Relaxed crystal structures

Rh2Se3 (R-3c), relaxed in r2SCAN:
{"group": "R-3c", "cell": {"a": 6.299, "c": 16.583}, "sites": [["Rh", "12c", 0, 0, 0.1502], ["Se", "18e", 0.3006, 0, 0.25]]}

Ir2Se3 (R-3c), relaxed in r2SCAN:
{"group": "R-3c", "cell": {"a": 6.32, "c": 16.554}, "sites": [["Ir", "12c", 0, 0, 0.1485], ["Se", "18e", 0.2968, 0, 0.25]]}
